Relaxed surfaces of FeNi3 (P63/mmc)

Miller indices refer to the conventional cell with roughly a = 5.0 Å, c = 8.1 Å. A slab's termination, or an adsorbate's site, needn't be the most stable one. Unless it was free, the lattice is the bulk crystal's, which may come from another functional.

A (0001) slab (8 Fe and 24 Ni atoms, net moment 41.5 μB), relaxed in r2SCAN with the first 16 atoms held:
32
Lattice="4.9699 0 0 -2.485 4.3041 0 0 0 28.3295" pbc="T T F"
Fe 0 0 11.124
Ni 2.485 0 11.124
Ni -1.242 2.152 11.124
Ni 1.242 2.152 11.124
Fe 2.485 1.435 13.151
Ni 0 1.455 13.151
Ni -1.225 3.576 13.151
Ni 1.225 3.576 13.151
Fe 0 0 15.178
Ni 2.485 0 15.178
Ni -1.242 2.152 15.178
Ni 1.242 2.152 15.178
Ni 1.26 0.728 17.205
Ni 3.709 0.728 17.205
Ni 2.485 2.849 17.205
Fe 0 2.869 17.205
Fe 0 0 7.123
Ni -1.23 2.159 7.104
Ni 1.23 2.159 7.104
Ni 0 4.29 7.104
Ni 1.262 0.729 9.105
Ni 3.708 0.729 9.105
Ni 2.485 2.847 9.105
Fe 0 2.869 9.062
Fe 0 0 19.235
Ni -1.242 2.152 19.238
Ni 1.242 2.152 19.238
Ni 0 4.303 19.238
Ni 0 1.422 21.215
Fe 2.485 1.435 21.243
Ni -1.254 3.593 21.215
Ni 1.254 3.593 21.215

A (10-10) slab (12 Fe and 36 Ni atoms, net moment 63.4 μB), relaxed in r2SCAN with the first 16 atoms held:
48
Lattice="4.9699 0 0 0 8.1083 0 0 0 26.3453" pbc="T T F"
Fe 0 2.027 11.374
Ni 2.485 2.027 11.395
Ni 1.242 0 12.091
Ni 3.727 0 12.091
Ni 1.242 4.054 12.091
Ni 3.727 4.054 12.091
Ni 0 6.081 12.788
Fe 2.485 6.081 12.809
Ni 1.26 2.027 13.516
Ni 3.709 2.027 13.516
Fe 0 0 14.243
Ni 2.485 0 14.243
Fe 0 4.054 14.243
Ni 2.485 4.054 14.243
Ni 1.26 6.081 14.971
Ni 3.709 6.081 14.971
Ni 0 2.027 7.199
Fe 2.485 2.027 7.169
Ni 1.25 0.002 7.829
Ni 3.72 0.002 7.829
Ni 1.25 4.052 7.829
Ni 3.72 4.052 7.829
Ni 2.485 6.081 8.443
Fe 0 6.081 8.47
Ni 1.226 2.027 9.233
Ni 3.744 2.027 9.233
Ni 0 4.057 9.946
Fe 2.485 4.069 9.923
Ni 0 8.106 9.946
Fe 2.485 8.093 9.923
Ni 1.226 6.081 10.652
Ni 3.744 6.081 10.652
Ni 0 2.027 15.696
Fe 2.485 2.027 15.739
Ni 1.244 0.008 16.383
Ni 3.726 0.008 16.383
Ni 1.244 4.046 16.383
Ni 3.726 4.046 16.383
Fe 0 6.081 17.122
Ni 2.485 6.081 17.08
Ni 1.214 2.027 17.847
Ni 3.756 2.027 17.847
Fe 2.485 0.005 18.508
Fe 2.485 4.049 18.508
Ni 0 4.06 18.509
Ni 0 8.102 18.509
Ni 1.228 6.081 19.151
Ni 3.742 6.081 19.151

A (10-11) slab (12 Fe and 36 Ni atoms, net moment 63.1 μB), relaxed in r2SCAN with the first 16 atoms held:
48
Lattice="4.9699 0 0 2.485 9.1799 0 0 0 24.287" pbc="T T F"
Ni 1.225 3.012 10.872
Ni 3.745 3.012 10.872
Ni 1.242 0.554 11.179
Ni 3.727 0.554 11.179
Fe 2.485 5.144 11.179
Ni 4.97 5.144 11.179
Ni 3.745 7.275 11.487
Ni 6.194 7.275 11.487
Ni 4.97 2.018 12.745
Fe 2.485 2.008 12.763
Ni 1.242 4.135 13.08
Ni 3.727 4.135 13.08
Fe 2.485 8.725 13.08
Ni 4.97 8.725 13.08
Ni 2.485 6.252 13.415
Fe 4.97 6.262 13.397
Ni 3.72 5.068 7.143
Ni 6.219 5.068 7.143
Ni 2.485 7.168 7.419
Fe 4.97 7.178 7.415
Ni 1.238 2.559 7.452
Ni 3.732 2.559 7.452
Ni 1.226 0.099 7.704
Ni 3.744 0.099 7.704
Ni 2.485 4.023 8.949
Fe 4.97 4.007 8.916
Fe 2.485 1.553 9.251
Ni 4.97 1.554 9.285
Ni 3.732 6.143 9.286
Ni 6.208 6.143 9.286
Fe 2.485 8.287 9.563
Ni 4.97 8.27 9.608
Ni 1.255 0.987 14.667
Ni 3.715 0.987 14.667
Ni 2.485 3.132 14.988
Fe 4.97 3.107 14.995
Ni 3.729 7.72 14.996
Ni 6.211 7.72 14.996
Ni 3.718 5.263 15.288
Ni 6.222 5.263 15.288
Ni 2.485 0.008 16.507
Fe 2.485 9.144 16.598
Ni 2.485 6.698 16.82
Ni 1.234 2.119 16.856
Ni 3.736 2.119 16.856
Fe 4.97 6.699 16.882
Ni 4.97 4.202 17.108
Fe 2.485 4.278 17.169

A (20-21) slab (20 Fe and 60 Ni atoms, net moment 105.4 μB), relaxed in r2SCAN with the first 32 atoms held:
80
Lattice="4.9699 0 0 2.485 16.778 0 0 0 23.6835" pbc="T T F"
Ni 1.242 2.262 10.373
Ni 3.727 2.262 10.373
Fe 2.485 10.651 10.373
Ni 4.97 10.651 10.373
Fe 4.97 8.324 11.24
Ni 3.745 16.716 11.23
Ni 6.194 16.716 11.23
Ni 2.485 8.319 11.26
Ni 1.242 6.181 11.413
Ni 3.727 6.181 11.413
Fe 2.485 14.57 11.413
Ni 4.97 14.57 11.413
Fe 2.485 4.037 11.587
Ni 4.97 4.043 11.567
Ni 3.745 12.424 11.597
Ni 6.194 12.424 11.597
Ni 2.485 1.71 12.453
Fe 4.97 1.71 12.453
Ni 3.727 10.099 12.453
Ni 6.212 10.099 12.453
Ni 1.26 7.775 13.31
Ni 3.709 7.775 13.31
Ni 2.485 16.156 13.34
Fe 4.97 16.161 13.32
Ni 2.485 5.629 13.493
Fe 4.97 5.629 13.493
Ni 3.727 14.018 13.493
Ni 6.212 14.018 13.493
Ni 4.97 11.88 13.647
Ni 1.26 3.483 13.677
Ni 3.709 3.483 13.677
Fe 2.485 11.874 13.667
Ni 1.224 1.005 7.187
Ni 3.746 1.005 7.187
Fe 2.485 9.4 7.188
Ni 4.97 9.401 7.21
Ni 1.249 7.273 7.302
Ni 3.721 7.273 7.302
Ni 2.485 15.661 7.299
Fe 4.97 15.678 7.293
Fe 4.97 5.105 7.457
Ni 2.485 5.205 7.497
Ni 3.718 13.562 7.505
Ni 6.222 13.562 7.505
Fe 2.485 2.855 8.207
Ni 4.97 2.83 8.27
Ni 3.721 11.21 8.271
Ni 6.219 11.21 8.271
Ni 2.485 0.489 9.186
Fe 4.97 0.477 9.16
Ni 3.744 8.877 9.177
Ni 6.196 8.877 9.177
Fe 2.485 6.733 9.326
Ni 4.97 6.709 9.338
Ni 3.734 15.108 9.344
Ni 6.206 15.108 9.344
Ni 1.226 4.569 9.513
Ni 3.744 4.569 9.513
Ni 2.485 12.961 9.504
Fe 4.97 12.954 9.477
Ni 1.245 1.168 14.524
Ni 3.725 1.168 14.524
Ni 2.485 9.552 14.512
Fe 4.97 9.555 14.531
Fe 2.485 7.21 15.419
Ni 4.97 7.194 15.448
Ni 3.715 15.595 15.4
Ni 6.225 15.595 15.4
Ni 1.228 5.075 15.54
Ni 3.742 5.075 15.54
Ni 2.485 13.452 15.535
Fe 4.97 13.462 15.544
Ni 2.485 2.945 15.681
Ni 3.71 11.354 15.716
Ni 6.23 11.354 15.716
Fe 4.97 2.906 15.779
Fe 2.485 0.634 16.481
Ni 4.97 0.595 16.482
Ni 3.719 9.021 16.476
Ni 6.221 9.021 16.476
